Relaxed structures from a DFT study of an N dangling bond (backed by three Ga) near the interface of SiO2 on the polar faces of Al0.25Ga0.75N

They can include metastable forms and reference structures, such as a clean host or a free molecule. Learned potentials proposed many of the starting structures, and made any amorphous part.

A reaction's end (Al20Ga59H7N75O73Si33, net moment 1 μB), relaxed in r2SCAN:
267
Lattice="11.4786 0 0 -0.4415 11.4701 0 0.8757 -0.6175 24.9292" pbc="T T T"
N 8.489 7.175 0.491
N 2.278 8.842 0.45
N 4.636 11.04 0.577
N 9.38 4.155 0.681
N 6.218 4.899 0.729
N 3.282 5.712 0.655
N 0.148 6.441 0.693
N 5.424 7.941 0.676
N 7.786 10.324 0.842
N 1.851 0.396 0.88
N 10.366 1.13 0.932
N 7.225 1.895 0.858
N 0.984 3.39 0.877
N 10.737 9.557 0.856
N 4.101 2.659 1.073
Ga 8.011 5.406 1.246
Ga 1.909 7.026 1.248
Ga 10.283 7.708 1.236
Ga 4.086 9.29 1.212
Ga 6.792 0.078 1.348
Ga 3.734 0.802 1.263
Ga 11.123 4.706 1.345
Ga 7.218 8.517 1.308
Al 1.03 10.052 1.299
Ga 9.006 2.39 1.407
Ga 5.901 3.159 1.447
Ga 2.754 3.984 1.376
Al 5 6.177 1.352
Al 9.479 10.853 1.446
Al 0.579 1.646 1.479
N 8.023 5.451 3.235
N 1.965 7.011 3.24
N 10.266 7.72 3.215
N 4.098 9.223 3.216
N 1.091 9.978 3.21
N 6.77 0.087 3.298
N 3.717 0.843 3.268
N 0.617 1.64 3.336
N 8.968 2.406 3.349
N 2.794 4.003 3.331
N 11.154 4.696 3.289
N 4.993 6.221 3.257
N 7.153 8.485 3.256
N 9.438 10.796 3.317
N 5.904 3.207 3.381
Ga 1.944 0.325 3.877
Ga 10.314 1.124 3.938
Ga 4.113 2.653 3.911
Ga 1.021 3.439 3.938
Ga 9.378 4.212 3.925
Al 6.306 4.976 3.902
Al 3.254 5.749 3.894
Ga 0.157 6.484 3.874
Ga 8.506 7.221 3.891
Al 5.416 7.987 3.858
Al 2.376 8.756 3.878
Ga 10.772 9.499 3.869
Ga 7.654 10.274 3.918
Ga 4.568 11.019 3.909
Ga 7.199 1.876 3.957
N 1.934 0.34 5.823
N 6.317 4.974 5.803
N 3.226 5.757 5.799
N 0.182 6.454 5.848
N 8.517 7.247 5.846
N 5.409 8.027 5.773
N 2.4 8.737 5.806
N 10.769 9.513 5.816
N 10.311 1.114 5.87
N 7.183 1.841 5.895
N 4.107 2.651 5.862
N 0.99 3.447 5.871
N 9.434 4.217 5.872
N 7.617 10.31 5.875
N 4.593 11.008 5.879
Ga 2.778 3.958 6.446
Al 11.178 4.699 6.45
Al 1.923 6.983 6.419
Al 4.136 9.255 6.448
Al 6.759 0.09 6.48
Ga 3.696 0.845 6.47
Ga 0.612 1.625 6.468
Ga 8.972 2.4 6.456
Ga 5.888 3.188 6.478
Ga 8.07 5.464 6.513
Ga 5.004 6.247 6.496
Ga 10.297 7.743 6.46
Ga 7.169 8.507 6.496
Ga 1.053 10.031 6.454
Ga 9.425 10.781 6.452
N 11.181 4.669 8.336
N 1.928 6.962 8.322
N 6.758 0.109 8.378
N 3.671 0.889 8.429
N 0.648 1.579 8.413
N 8.972 2.387 8.376
N 5.861 3.229 8.437
N 2.81 3.919 8.385
N 10.274 7.771 8.408
N 4.176 9.233 8.365
N 1.065 10.095 8.422
N 9.435 10.768 8.388
N 8.031 5.445 8.468
N 5.057 6.247 8.495
N 7.13 8.482 8.463
Al 4.115 2.678 8.941
Ga 0.117 6.465 8.942
Ga 2.379 8.76 8.919
Al 1.956 0.371 9.043
Ga 10.306 1.105 8.973
Ga 7.203 1.911 9.024
Ga 1.031 3.393 9.034
Ga 9.414 4.168 9.018
Ga 3.272 5.685 9.031
Ga 7.655 10.284 9.004
Ga 4.559 11.044 9.026
Al 6.317 4.951 9.132
Ga 8.511 7.242 9.106
Ga 10.775 9.538 9.075
Al 5.419 8.009 9.152
N 4.086 2.728 10.78
N 10.3 1.121 10.878
N 9.433 4.104 10.931
N 0.153 6.491 10.866
N 2.36 8.688 10.859
N 7.691 10.292 10.924
N 1.99 0.39 10.996
N 7.254 1.916 10.977
N 0.994 3.31 10.981
N 3.202 5.722 11.021
N 8.534 7.245 11.049
N 4.532 11.024 11.018
N 6.316 4.932 11.096
N 5.342 8.078 11.149
N 10.825 9.579 11.076
Al 1.874 6.953 11.192
Ga 6.793 0.115 11.529
Ga 3.803 1.001 11.505
Ga 11.199 4.673 11.519
Ga 9.432 10.834 11.538
Al 0.55 1.541 11.561
Al 9.021 2.37 11.56
Ga 5.82 3.083 11.584
Ga 1.176 10.053 11.569
Ga 2.748 3.892 11.659
Ga 8.162 5.408 11.665
Ga 10.33 7.741 11.744
Ga 7.217 8.542 11.694
Al 3.943 9.337 11.665
Ga 4.976 6.213 11.804
O 5.076 1.982 13.039
O 2.696 9.749 13.115
O 11.716 0.951 13.178
H 2.797 3.784 13.179
O 6.946 -0.062 13.301
O 9.313 2.132 13.253
O 11.402 5.137 13.258
H 10.537 7.856 13.258
O 8.706 5.259 13.379
O 7.522 8.916 13.464
O 4.994 6.016 13.631
O 9.089 11.037 13.748
Si 10.3 1.081 13.963
Si 7.503 10.411 14.052
Si 10.098 5.235 14.188
Si 5.219 2.275 14.649
O 3.296 7.692 14.611
Si 3.025 9.275 14.686
O 6.403 3.411 14.769
O 4.411 10.041 14.931
Si 4.157 6.354 14.968
O 3.749 2.725 15.16
O 10.169 3.998 15.221
O 10.117 6.548 15.176
O 3.012 5.234 15.275
O 10.639 1.458 15.497
O 5.621 1.021 15.573
O 6.93 10.481 15.579
O 1.171 3.237 15.693
Si 2.705 3.748 15.846
O 1.909 9.533 15.827
O 7.775 5.584 15.895
Si 5.383 10.922 15.877
Si 11.083 2.952 16.014
Si 7.141 4.07 16.066
O 5.068 6.593 16.331
Si 8.969 6.664 16.291
O 8.656 8.262 16.522
O 8.149 3.002 16.745
O 10.947 9.641 16.656
O 5.938 4.273 17.14
Si 0.995 9.384 17.174
O 2.983 3.769 17.419
Si 9.496 9.385 17.356
O 4.882 10.585 17.37
O 10.639 3.064 17.58
O 8.647 10.744 17.633
Si 5.608 5.772 17.661
O 9.489 6.176 17.748
O 1.106 7.93 17.931
Si 9.085 2.965 18.082
O 1.464 10.536 18.238
O 6.939 6.285 18.487
O 4.407 5.643 18.724
Si 3.159 4.605 18.77
Si 5.394 -0.45 18.929
O 8.906 1.587 18.885
Si 8.447 5.781 18.927
O 9.893 8.898 18.855
Si 8.501 0.035 18.963
O 1.857 5.538 19.003
O 8.592 4.167 19.069
O 6.928 -0.076 19.16
O 4.525 0.905 19.167
Si 1.408 7.063 19.298
Si 1.7 -0.36 19.756
O 3.445 3.439 19.844
O 4.472 9.737 19.819
O 2.106 1.195 19.947
Si 3.594 1.855 20.114
O 2.62 7.823 20.051
Si 9.975 9.834 20.189
O 11.205 10.873 20.17
O 8.921 6.498 20.292
O 11.595 6.876 20.279
O 8.676 10.774 20.275
Si 3.279 9.128 20.74
O 2.161 10.295 20.818
Si 10.206 7.121 21.062
O 10.078 8.715 21.33
O 4.271 1.856 21.581
O 5.888 -0.181 22.067
O 3.639 8.715 22.277
O 10.121 6.451 22.571
Si 5.233 1.153 22.657
O 5.404 4.341 23.095
O 6.21 8.661 23.118
O 2.767 4.865 23.206
O 1.51 7.345 23.237
O 11.49 4.26 23.292
O 10.21 1.911 23.375
O 8.768 4.086 23.369
O 7.419 6.279 23.393
O 1.577 0.893 23.505
O 6.349 1.986 23.491
H 3.311 2.912 23.528
Ga 6.044 10.388 23.507
O 8.23 -0.541 23.577
O 4.681 6.698 23.552
O 8.777 8.343 23.566
Si 2.669 8.389 23.56
O 10.361 10.359 23.614
Ga 6.989 3.754 23.716
Ga 1.165 5.598 23.657
Si 8.974 6.757 23.679
O 1.92 9.843 23.685
O 4.181 0.459 23.769
Si 10.199 3.457 23.791
Si 4.221 5.146 23.767
Si 6.174 7.272 23.824
Ga 11.301 0.6 23.881
H 3.733 2.576 24.036
Si 8.888 9.871 24
Si 2.698 -0.096 24.05
H 8.077 1.242 24.762
H 1.859 2.726 24.784
H 11.568 9.035 24.763

A reaction's end (Al20Ga59H7N75O73Si33, net moment 1 μB), relaxed in r2SCAN:
267
Lattice="11.4786 0 0 -0.4415 11.4701 0 0.8757 -0.6175 24.9292" pbc="T T T"
N 2.291 8.838 0.45
N 8.495 7.175 0.493
N 4.629 11.055 0.586
N 9.395 4.154 0.685
N 6.232 4.89 0.737
N 3.289 5.707 0.689
N 0.156 6.442 0.701
N 5.425 7.934 0.686
N 7.788 10.323 0.845
N 1.877 0.41 0.872
N 10.373 1.128 0.934
N 7.225 1.901 0.869
N 1.01 3.388 0.872
N 10.75 9.561 0.852
N 4.132 2.68 0.952
Ga 10.291 7.71 1.238
Ga 4.092 9.296 1.216
Ga 3.746 0.835 1.313
Ga 11.142 4.701 1.346
Ga 8.023 5.404 1.252
Ga 1.919 7.026 1.26
Ga 7.22 8.515 1.311
Al 1.047 10.061 1.289
Ga 6.794 0.08 1.352
Ga 9.012 2.389 1.41
Ga 2.781 3.963 1.402
Al 5.012 6.171 1.366
Al 9.484 10.852 1.446
Al 0.59 1.647 1.472
Ga 5.907 3.165 1.496
N 8.031 5.449 3.241
N 1.973 7.011 3.249
N 10.274 7.721 3.216
N 4.106 9.225 3.221
N 1.1 9.982 3.205
N 6.775 0.088 3.303
N 3.726 0.851 3.287
N 0.626 1.64 3.332
N 2.807 3.997 3.346
N 11.166 4.692 3.291
N 5.003 6.218 3.269
N 7.16 8.485 3.26
N 9.444 10.795 3.317
N 8.974 2.405 3.353
N 5.909 3.206 3.409
Ga 1.951 0.326 3.883
Ga 10.323 1.124 3.938
Ga 4.119 2.654 3.94
Ga 1.032 3.437 3.944
Ga 9.389 4.211 3.928
Al 6.316 4.976 3.918
Al 3.26 5.745 3.902
Ga 0.164 6.483 3.876
Ga 8.514 7.221 3.895
Al 5.423 7.987 3.863
Al 2.382 8.758 3.881
Ga 10.782 9.501 3.868
Ga 7.661 10.274 3.921
Ga 4.574 11.02 3.919
Ga 7.208 1.874 3.968
N 1.94 0.34 5.828
N 6.325 4.975 5.816
N 3.233 5.757 5.808
N 8.524 7.247 5.849
N 5.415 8.027 5.778
N 2.406 8.739 5.81
N 10.776 9.513 5.816
N 10.319 1.114 5.872
N 7.191 1.84 5.905
N 4.114 2.651 5.882
N 0.996 3.446 5.877
N 9.442 4.216 5.875
N 0.188 6.453 5.852
N 7.624 10.31 5.878
N 4.6 11.008 5.887
Al 1.929 6.983 6.422
Al 6.766 0.088 6.487
Ga 3.702 0.842 6.48
Ga 0.618 1.624 6.474
Ga 8.981 2.4 6.46
Ga 5.897 3.188 6.488
Ga 2.782 3.96 6.455
Al 11.184 4.698 6.454
Ga 8.08 5.465 6.519
Ga 5.011 6.248 6.502
Ga 10.305 7.744 6.462
Ga 7.176 8.507 6.499
Al 4.143 9.255 6.453
Ga 1.059 10.031 6.458
Ga 9.433 10.781 6.453
N 11.186 4.669 8.34
N 1.933 6.962 8.325
N 6.764 0.108 8.384
N 3.676 0.887 8.437
N 0.653 1.579 8.419
N 8.979 2.386 8.38
N 5.868 3.229 8.445
N 2.814 3.92 8.393
N 10.281 7.772 8.41
N 4.181 9.232 8.369
N 1.071 10.095 8.426
N 9.442 10.768 8.39
N 8.038 5.445 8.473
N 5.063 6.247 8.5
N 7.136 8.482 8.466
Al 4.12 2.677 8.945
Ga 0.122 6.464 8.945
Ga 2.384 8.759 8.922
Ga 10.313 1.104 8.977
Ga 7.21 1.91 9.028
Ga 1.035 3.393 9.039
Ga 9.42 4.167 9.023
Ga 3.277 5.686 9.035
Ga 7.662 10.283 9.007
Ga 4.564 11.044 9.031
Al 1.961 0.37 9.05
Al 6.323 4.951 9.136
Ga 8.518 7.242 9.108
Ga 10.782 9.538 9.079
Al 5.425 8.009 9.155
N 4.09 2.728 10.782
N 10.305 1.12 10.883
N 9.437 4.104 10.935
N 0.158 6.49 10.87
N 2.365 8.687 10.859
N 7.697 10.291 10.926
N 1.995 0.39 11.002
N 7.258 1.916 10.98
N 0.997 3.309 10.986
N 3.207 5.722 11.023
N 4.536 11.024 11.022
N 6.32 4.932 11.099
N 8.54 7.245 11.051
N 10.832 9.579 11.08
Al 1.879 6.954 11.194
N 5.347 8.079 11.15
Ga 6.798 0.114 11.529
Ga 3.808 1.002 11.511
Ga 11.203 4.673 11.523
Ga 9.437 10.832 11.54
Al 0.554 1.54 11.566
Al 9.025 2.369 11.562
Ga 5.824 3.083 11.584
Ga 1.182 10.053 11.578
Ga 2.752 3.891 11.659
Ga 8.166 5.408 11.666
Ga 10.335 7.74 11.747
Ga 7.222 8.54 11.693
Al 3.947 9.336 11.663
Ga 4.979 6.214 11.803
O 5.075 1.976 13.037
O 2.68 9.752 13.112
O 11.719 0.952 13.183
H 2.802 3.783 13.179
O 6.95 -0.062 13.3
O 9.314 2.13 13.255
O 11.4 5.136 13.263
H 10.542 7.855 13.261
O 8.703 5.259 13.382
O 7.528 8.913 13.463
O 4.994 6.024 13.631
O 9.093 11.034 13.748
Si 10.302 1.079 13.965
Si 7.507 10.408 14.049
Si 10.094 5.235 14.191
Si 5.214 2.272 14.648
O 3.286 7.697 14.609
Si 3.014 9.279 14.682
O 6.395 3.41 14.767
O 4.403 10.047 14.911
Si 4.149 6.357 14.963
O 3.742 2.721 15.152
O 10.161 3.997 15.223
O 10.111 6.547 15.179
O 3.002 5.234 15.255
O 10.634 1.455 15.501
O 5.618 1.019 15.573
O 6.927 10.475 15.572
O 1.162 3.236 15.685
Si 2.696 3.749 15.829
O 1.901 9.54 15.826
O 7.765 5.585 15.894
Si 5.38 10.917 15.863
Si 11.076 2.952 16.014
Si 7.131 4.071 16.064
O 5.054 6.592 16.33
Si 8.96 6.664 16.29
O 8.646 8.262 16.52
O 10.932 9.648 16.649
O 8.141 3.004 16.742
O 5.928 4.273 17.138
Si 0.979 9.387 17.169
O 2.977 3.779 17.4
Si 9.483 9.388 17.352
O 4.882 10.563 17.352
O 10.631 3.063 17.58
O 8.628 10.743 17.629
Si 5.595 5.771 17.66
O 9.477 6.177 17.748
O 1.085 7.929 17.918
Si 9.075 2.965 18.079
O 1.446 10.531 18.241
O 6.926 6.283 18.487
O 4.392 5.644 18.722
Si 3.14 4.611 18.754
Si 5.376 -0.456 18.905
O 8.892 1.586 18.88
Si 8.434 5.78 18.926
O 9.883 8.903 18.851
Si 8.481 0.036 18.958
O 1.835 5.54 18.985
O 4.492 0.895 19.113
O 8.581 4.166 19.067
O 6.905 -0.066 19.154
Si 1.389 7.065 19.285
Si 1.686 -0.368 19.761
O 3.412 3.437 19.82
O 4.453 9.734 19.798
O 2.094 1.186 19.949
O 2.606 7.82 20.033
Si 3.582 1.853 20.074
Si 9.957 9.836 20.187
O 11.191 10.871 20.178
O 8.907 6.495 20.292
O 11.58 6.882 20.274
O 8.657 10.774 20.269
Si 3.27 9.12 20.729
O 2.15 10.284 20.819
Si 10.192 7.122 21.061
O 10.055 8.716 21.327
O 4.314 1.866 21.513
O 5.854 -0.24 22.053
O 3.642 8.687 22.258
Si 5.253 1.14 22.586
O 10.114 6.454 22.57
O 6.18 8.647 23.145
O 5.39 4.266 23.157
O 2.764 4.807 23.249
O 1.529 7.334 23.242
O 11.493 4.264 23.289
O 10.211 1.91 23.381
O 6.408 1.958 23.384
O 8.784 4.093 23.373
O 7.413 6.264 23.399
O 1.57 0.886 23.502
Ga 6.032 10.381 23.518
O 8.218 -0.551 23.577
O 4.684 6.647 23.55
O 8.757 8.336 23.57
Si 2.687 8.385 23.557
O 10.352 10.353 23.614
O 4.166 0.549 23.721
H 3.438 2.881 23.678
Ga 7.018 3.73 23.717
Ga 1.171 5.592 23.671
Si 8.968 6.751 23.682
O 1.967 9.853 23.685
Si 10.212 3.455 23.796
Si 4.217 5.101 23.811
Si 6.164 7.25 23.836
Ga 11.299 0.593 23.883
Si 2.719 -0.073 24.041
Si 8.88 9.864 24.002
H 8.07 1.253 24.773
H 1.912 2.738 24.776
H 11.574 9.038 24.76
H 5.106 2.103 24.866

A reaction's end (Al20Ga59H7N75O73Si33, net moment 1 μB), relaxed in r2SCAN:
267
Lattice="11.4786 0 0 -0.4415 11.4701 0 0.8757 -0.6175 24.9292" pbc="T T T"
N 2.264 8.831 0.44
N 8.466 7.173 0.486
N 4.591 11.045 0.573
N 9.376 4.151 0.671
N 6.217 4.892 0.738
N 3.266 5.708 0.696
N 0.133 6.436 0.695
N 5.392 7.923 0.671
N 7.2 1.893 0.85
N 0.995 3.382 0.837
N 10.722 9.554 0.832
N 7.749 10.316 0.822
N 1.825 0.393 0.863
N 10.341 1.129 0.925
N 4.096 2.675 1.114
Ga 7.996 5.393 1.243
Ga 10.264 7.703 1.22
Ga 4.063 9.293 1.206
Ga 6.752 0.083 1.336
Ga 3.716 0.886 1.262
Ga 11.13 4.684 1.329
Ga 1.901 7.011 1.255
Ga 7.183 8.508 1.295
Al 1.018 10.056 1.285
Ga 8.973 2.388 1.395
Ga 2.788 3.925 1.382
Al 4.986 6.156 1.361
Al 9.451 10.848 1.419
Al 0.565 1.649 1.459
Ga 5.832 3.143 1.453
N 8.005 5.446 3.232
N 1.937 7.01 3.245
N 10.241 7.712 3.202
N 7.125 8.476 3.244
N 4.074 9.205 3.211
N 1.059 9.967 3.199
N 6.74 0.077 3.29
N 3.68 0.795 3.291
N 0.592 1.636 3.323
N 8.945 2.397 3.34
N 11.127 4.685 3.276
N 4.972 6.207 3.266
N 9.409 10.786 3.296
N 5.913 3.205 3.408
N 2.739 4.02 3.363
Ga 4.085 2.645 3.795
Al 5.389 7.972 3.845
Ga 10.743 9.491 3.844
Ga 1.917 0.315 3.864
Ga 10.29 1.118 3.909
Ga 7.174 1.87 3.946
Ga 0.998 3.437 3.93
Ga 9.354 4.203 3.906
Al 6.288 4.962 3.9
Al 3.224 5.74 3.892
Ga 0.134 6.471 3.853
Ga 8.48 7.213 3.87
Al 2.348 8.75 3.864
Ga 7.623 10.266 3.892
Ga 4.535 11.004 3.898
N 1.893 0.329 5.823
N 10.276 1.105 5.85
N 4.078 2.64 5.821
N 6.29 4.97 5.807
N 3.2 5.754 5.807
N 0.152 6.441 5.839
N 8.485 7.234 5.831
N 5.38 8.016 5.765
N 2.368 8.726 5.801
N 10.732 9.501 5.801
N 7.158 1.827 5.893
N 0.954 3.438 5.872
N 9.405 4.208 5.862
N 7.585 10.297 5.857
N 4.566 10.992 5.879
Ga 3.67 0.847 6.423
Ga 0.573 1.62 6.437
Ga 8.939 2.393 6.433
Ga 5.847 3.173 6.439
Ga 2.758 3.939 6.407
Al 11.146 4.687 6.434
Al 1.892 6.97 6.405
Ga 10.264 7.725 6.425
Al 4.107 9.243 6.426
Ga 1.019 10.017 6.42
Ga 9.388 10.775 6.415
Al 6.729 0.078 6.455
Ga 8.041 5.451 6.495
Ga 4.976 6.237 6.481
Ga 7.139 8.495 6.468
N 11.144 4.659 8.328
N 1.893 6.947 8.322
N 4.142 9.213 8.349
N 6.723 0.098 8.358
N 3.634 0.877 8.414
N 0.599 1.577 8.391
N 8.938 2.382 8.363
N 5.826 3.217 8.423
N 2.78 3.906 8.37
N 10.231 7.747 8.38
N 7.096 8.468 8.445
N 1.021 10.072 8.403
N 9.388 10.766 8.362
N 7.999 5.43 8.459
N 5.026 6.234 8.492
Ga 10.265 1.101 8.941
Al 4.085 2.668 8.917
Ga 0.078 6.452 8.918
Ga 2.35 8.746 8.887
Al 1.903 0.362 8.962
Ga 7.167 1.9 8.994
Ga 1.002 3.387 9.002
Ga 9.378 4.159 9.004
Ga 3.244 5.666 9.009
Ga 10.713 9.515 8.999
Ga 7.608 10.27 8.969
Ga 4.528 11.024 8.978
Al 6.285 4.935 9.114
Ga 8.47 7.224 9.08
Al 5.388 7.993 9.133
N 4.054 2.699 10.779
N 2.319 8.686 10.848
N 1.911 0.368 10.927
N 10.259 1.114 10.861
N 9.401 4.098 10.93
N 11.595 6.479 10.851
N 7.635 10.279 10.896
N 7.226 1.9 10.951
N 0.967 3.304 10.961
N 3.173 5.707 11.019
N 8.494 7.227 11.031
N 10.741 9.551 11.007
N 4.494 11 10.984
N 6.287 4.918 11.091
N 5.312 8.066 11.13
Al 1.841 6.941 11.155
Ga 3.719 0.94 11.34
Ga 1.071 10.028 11.375
Ga 6.744 0.11 11.506
Al 0.508 1.544 11.518
Al 8.979 2.362 11.537
Ga 11.172 4.664 11.496
Ga 9.374 10.821 11.455
Ga 5.8 3.07 11.576
Ga 2.72 3.874 11.651
Ga 8.131 5.398 11.66
Ga 10.283 7.724 11.707
Ga 7.181 8.527 11.669
Al 3.918 9.316 11.676
Ga 4.951 6.208 11.782
O 5.193 2.078 13.079
O 11.704 1.012 13.162
O 9.278 2.152 13.247
H 2.77 3.753 13.175
H 10.513 7.851 13.217
O 2.871 9.637 13.16
O 6.914 -0.107 13.278
O 11.395 5.109 13.253
O 8.703 5.288 13.389
O 7.54 8.899 13.439
O 4.996 6.089 13.624
O 9.084 11.046 13.718
Si 10.274 1.083 13.91
Si 7.508 10.396 14.016
Si 10.1 5.285 14.175
Si 5.318 2.316 14.67
O 6.456 3.494 14.841
Si 3.101 9.29 14.751
O 3.365 7.715 14.865
Si 4.221 6.358 15.006
O 4.426 10.121 15.082
O 3.833 2.704 15.212
O 10.143 6.588 15.178
O 10.208 4.068 15.274
O 3.075 5.22 15.27
O 10.63 1.486 15.463
O 5.776 1.083 15.603
O 7.004 10.486 15.562
O 1.239 3.212 15.687
Si 2.788 3.744 15.843
O 1.885 9.59 15.798
Si 11.15 2.959 15.875
Si 5.487 10.98 15.926
O 7.839 5.607 15.951
Si 7.205 4.107 16.125
Si 9.024 6.704 16.32
O 5.175 6.503 16.353
O 8.686 8.288 16.569
O 10.931 9.738 16.697
O 8.262 3.025 16.762
Si 0.997 9.44 17.155
O 6.073 4.243 17.28
O 2.999 3.791 17.427
Si 9.494 9.432 17.405
O 5.096 10.678 17.455
O 10.724 3.065 17.578
Si 5.682 5.756 17.723
O 8.598 10.763 17.715
O 9.557 6.195 17.771
O 1.079 7.984 17.916
Si 9.057 2.98 18.15
O 1.501 10.585 18.219
H 11.435 2.785 18.262
O 7 6.312 18.541
Si 3.181 4.649 18.77
O 4.456 5.649 18.756
O 9.043 1.603 18.936
O 1.883 5.597 18.948
O 9.902 8.932 18.894
Si 5.467 -0.38 19.012
Si 8.514 5.84 18.965
Si 8.531 0.06 19.072
O 8.679 4.207 19.111
O 4.518 0.934 19.186
H 0.904 2.288 19.184
O 6.968 0.094 19.345
Si 1.427 7.121 19.277
Si 1.749 -0.349 19.747
O 3.407 3.479 19.849
O 4.544 9.766 19.831
O 2.11 1.241 19.933
O 2.651 7.895 19.982
Si 3.624 1.907 20.145
Si 10.032 9.852 20.235
O 11.251 10.903 20.153
O 8.984 6.548 20.318
O 11.641 6.886 20.284
O 8.736 10.797 20.356
Si 3.338 9.155 20.742
O 2.239 10.351 20.799
Si 10.276 7.141 21.115
O 10.189 8.739 21.364
O 4.3 1.929 21.585
O 5.714 -0.234 22.123
O 3.651 8.665 22.25
O 10.138 6.458 22.595
Si 5.225 1.192 22.69
O 6.151 8.631 23.13
O 5.355 4.211 23.177
O 1.553 7.302 23.212
O 6.499 1.939 23.334
O 10.188 1.921 23.347
O 11.471 4.267 23.264
O 2.747 4.701 23.302
O 8.764 4.116 23.372
O 7.393 6.266 23.375
O 8.176 -0.578 23.526
O 1.523 0.86 23.458
O 4.66 6.61 23.524
O 8.751 8.328 23.53
Ga 5.985 10.364 23.531
Si 2.685 8.376 23.556
O 1.992 9.861 23.638
O 10.311 10.363 23.603
Ga 6.991 3.7 23.747
Ga 1.186 5.559 23.679
Si 8.946 6.74 23.68
O 4.097 0.67 23.793
Si 10.188 3.463 23.786
Si 4.197 5.063 23.827
Si 6.132 7.232 23.823
Ga 11.26 0.602 23.885
Si 2.686 -0.059 24.041
Si 8.84 9.855 23.982
H 1.9 2.742 24.742
H 11.548 9.032 24.74
H 8.033 1.247 24.754
